Relaxed crystal structures

Nb2WPd (Cmmm), relaxed in r2SCAN:
{"group": "Cmmm", "cell": {"a": 3.298, "b": 4.424, "c": 9.035}, "sites": [["Nb", "4k", 0, 0, 0.254], ["W", "2b", 0.5, 0, 0], ["Pd", "2c", 0.5, 0, 0.5]]}

Nb3Mo (Cmmm), relaxed in r2SCAN:
{"group": "Cmmm", "cell": {"a": 3.244, "b": 4.712, "c": 9.078}, "sites": [["Nb", "4k", 0, 0, 0.2599], ["Nb", "2b", 0.5, 0, 0], ["Mo", "2c", 0.5, 0, 0.5]]}

Ti2TaNb (Cmmm), relaxed in r2SCAN:
{"group": "Cmmm", "cell": {"a": 3.369, "b": 4.424, "c": 9.516}, "sites": [["Ti", "4k", 0, 0, 0.2526], ["Nb", "2b", 0.5, 0, 0], ["Ta", "2c", 0.5, 0, 0.5]]}

ZrNb3 (Cmmm), relaxed in r2SCAN:
{"group": "Cmmm", "cell": {"a": 3.328, "b": 4.881, "c": 9.439}, "sites": [["Nb", "4k", 0, 0, 0.2337], ["Nb", "2b", 0.5, 0, 0], ["Zr", "2c", 0.5, 0, 0.5]]}

Zr2NbRu (P4/mmm), relaxed in r2SCAN:
{"group": "P4/mmm", "cell": {"a": 3.267, "c": 7.061}, "sites": [["Zr", "2g", 0, 0, 0.2702], ["Nb", "1c", 0.5, 0.5, 0], ["Ru", "1d", 0.5, 0.5, 0.5]]}

Zr2NbMo (Cmmm), no spin, relaxed in r2SCAN:
{"group": "Cmmm", "cell": {"a": 3.355, "b": 4.969, "c": 9.303}, "sites": [["Zr", "4k", 0, 0, 0.2659], ["Nb", "2b", 0.5, 0, 0], ["Mo", "2c", 0.5, 0, 0.5]]}

Nb3Si (Cmmm), relaxed in r2SCAN:
{"group": "Cmmm", "cell": {"a": 3.45, "b": 4.607, "c": 8.509}, "sites": [["Nb", "4k", 0, 0, 0.2733], ["Nb", "2b", 0.5, 0, 0], ["Si", "2c", 0.5, 0, 0.5]]}

Nb3Ru (Cmmm), relaxed in r2SCAN:
{"group": "Cmmm", "cell": {"a": 3.284, "b": 4.635, "c": 8.882}, "sites": [["Nb", "4k", 0, 0, 0.2644], ["Nb", "2b", 0.5, 0, 0], ["Ru", "2c", 0.5, 0, 0.5]]}

Nb2RuSi (Cmmm), relaxed in r2SCAN:
{"group": "Cmmm", "cell": {"a": 3.933, "b": 4.3, "c": 7.368}, "sites": [["Nb", "4k", 0, 0, 0.255], ["Si", "2b", 0.5, 0, 0], ["Ru", "2c", 0.5, 0, 0.5]]}

Zr2TaNb (Cmmm), relaxed in r2SCAN:
{"group": "Cmmm", "cell": {"a": 3.409, "b": 4.817, "c": 9.805}, "sites": [["Zr", "4k", 0, 0, 0.2502], ["Nb", "2b", 0.5, 0, 0], ["Ta", "2c", 0.5, 0, 0.5]]}

Nb3Rh (Cmmm), relaxed in r2SCAN:
{"group": "Cmmm", "cell": {"a": 3.455, "b": 4.466, "c": 8.774}, "sites": [["Nb", "4k", 0, 0, 0.2672], ["Nb", "2b", 0.5, 0, 0], ["Rh", "2c", 0.5, 0, 0.5]]}
